Relaxed surfaces of SnSrTe2 (C2/m)

Miller indices refer to the conventional cell with roughly a = 15.3 Å, b = 4.6 Å, c = 8.0 Å, beta = 100.1°. A slab's termination, or an adsorbate's site, needn't be the most stable one. Unless it was free, the lattice is the bulk crystal's, which may come from another functional.

A (31-1) slab (8 Sn, 8 Sr and 16 Te atoms), relaxed in r2SCAN:
32
Lattice="9.3001 0 0 4.6566 9.2658 0 0 0 25.402" pbc="T T F"
Te 10.398 3.429 7.682
Te 10.419 8.013 7.695
Sr 3.474 1.094 7.843
Sr 3.472 5.747 7.819
Te 5.795 8.068 7.778
Sn 8.243 1.222 7.927
Te 5.798 3.404 7.852
Sn 8.284 5.902 7.989
Sn 5.689 3.412 10.78
Sn 5.721 8.092 10.801
Te 8.182 1.129 10.856
Te 8.114 5.791 10.949
Sr 10.484 3.466 10.994
Sr 10.511 8.083 11.007
Te 3.517 1.144 11.078
Te 3.616 5.776 11.063
Te 10.462 3.497 14.324
Te 5.72 8.132 14.339
Sr 3.495 1.176 14.408
Sr 8.125 5.824 14.395
Te 5.798 3.513 14.546
Te 10.521 8.116 14.453
Sn 8.29 1.229 14.622
Sn 3.615 5.816 14.601
Sn 10.352 8.005 17.413
Te 8.181 1.237 17.55
Sn 5.736 3.42 17.475
Sr 10.505 3.548 17.559
Te 3.541 5.839 17.624
Sr 5.864 8.16 17.583
Te 3.581 1.213 17.72
Te 8.217 5.894 17.707

A (101) slab (8 Sn, 8 Sr and 16 Te atoms), relaxed in r2SCAN with the first 16 atoms held:
32
Lattice="4.6355 0 0 0 18.5767 0 0 0 25.3866" pbc="T T F"
Sn 0 2.399 11.047
Te 2.318 9.209 10.983
Te 2.318 0.148 11.12
Te 2.318 4.678 11.052
Sn 0 6.958 11.056
Sr 0 11.623 11.051
Te 2.318 13.967 11.052
Sr 0 16.31 11.053
Sn 2.318 0.009 14.339
Te 0 2.26 14.266
Sr 2.318 4.674 14.334
Te 0 7.018 14.335
Sr 2.318 9.361 14.336
Sn 2.318 14.027 14.33
Te 0 16.306 14.335
Te 0 11.775 14.403
Te 0 2.331 7.744
Te 0 11.605 7.825
Te 0 16.153 7.758
Sr 2.318 4.695 7.867
Sr 2.318 18.567 7.859
Te 0 7.055 8.035
Sn 2.318 9.478 8.004
Sn 2.318 13.956 8.034
Sn 0 7.028 17.352
Sn 0 11.506 17.382
Te 2.318 13.93 17.351
Sr 0 2.417 17.527
Sr 0 16.289 17.519
Te 2.318 0.077 17.642
Te 2.318 4.832 17.628
Te 2.318 9.379 17.562

A (001) slab (8 Sn, 8 Sr and 16 Te atoms), relaxed in r2SCAN with the first 14 atoms held:
32
Lattice="8.0275 0 0 -2.6768 8.8762 0 0 0 31.2711" pbc="T T F"
Te 2.047 0.617 12.645
Te 0.708 5.055 12.645
Sr 3.406 3.448 13.647
Sr 2.067 7.886 13.647
Te 6.137 1.851 14.74
Te 4.799 6.289 14.74
Sn 0.757 0.228 15.636
Sn -0.581 4.667 15.636
Te 2.06 3.042 16.613
Te 0.721 7.48 16.613
Sn 4.7 1.417 17.591
Sn 3.362 5.856 17.591
Te 6.01 4.233 18.487
Te 4.672 8.671 18.487
Sn 4.936 8.788 8.087
Te -0.733 7.257 8.621
Te 0.707 2.601 8.708
Sn 2.995 0.94 9.73
Sn 2.078 5.176 9.939
Te 4.571 3.846 10.621
Te 3.335 8.236 10.588
Sr -2.007 6.655 11.538
Sr 7.311 2.221 11.61
Sr 0.748 2.626 19.629
Sr -0.634 7.095 19.622
Te 3.491 1.026 20.492
Te 1.996 5.479 20.784
Sr 4.792 3.828 21.511
Sr 3.498 8.369 21.529
Te -1.976 6.602 22.625
Te -0.608 2.314 22.652
Sn 0.31 4.977 23.278

A (201) slab (12 Sn, 12 Sr and 24 Te atoms), relaxed in r2SCAN with the first 22 atoms held:
48
Lattice="9.271 0 0 2.3177 12.0822 0 0 0 30.5437" pbc="T T F"
Te 4.635 11.12 12.066
Te 9.271 11.12 12.066
Sn 2.318 8.973 12.748
Sn 6.953 8.973 12.748
Te 4.635 6.778 13.363
Te 9.271 6.778 13.363
Sn 2.318 4.583 13.978
Sn 6.953 4.583 13.978
Te 4.635 2.436 14.66
Te 9.271 2.436 14.66
Sr 2.318 0.094 15.251
Sr 6.953 0.094 15.251
Te 2.318 9.921 15.887
Te 6.953 9.921 15.887
Sr 4.635 7.666 16.523
Sr 9.271 7.666 16.523
Te 2.318 5.324 17.114
Te 6.953 5.324 17.114
Sn 4.635 3.177 17.796
Sn 9.271 3.177 17.796
Te 2.318 0.982 18.411
Te 6.953 0.982 18.411
Sn 2.329 2.275 7.953
Te 4.514 0.447 8.314
Te 0.125 0.463 8.318
Sn 4.638 10.612 9.068
Sn 9.295 10.157 9.233
Te 2.25 8.182 9.683
Te 7.017 8.219 9.672
Sr 4.67 5.993 10.247
Sr 9.238 5.932 10.265
Te 2.337 3.658 10.724
Te 6.931 3.722 10.935
Sr 4.653 1.419 11.411
Sr 9.251 1.437 11.411
Sn 2.228 10.88 19.118
Sn 7.049 10.878 19.117
Te 9.278 8.682 19.711
Te 4.625 8.701 19.795
Sr 6.987 6.343 20.226
Sr 2.279 6.332 20.253
Te 9.252 4.142 21.004
Te 4.651 4.174 20.989
Sr 2.326 1.891 21.469
Sr 6.941 1.869 21.508
Te 2.363 11.704 22.134
Te 6.908 11.69 22.137
Sn 4.627 9.946 22.535
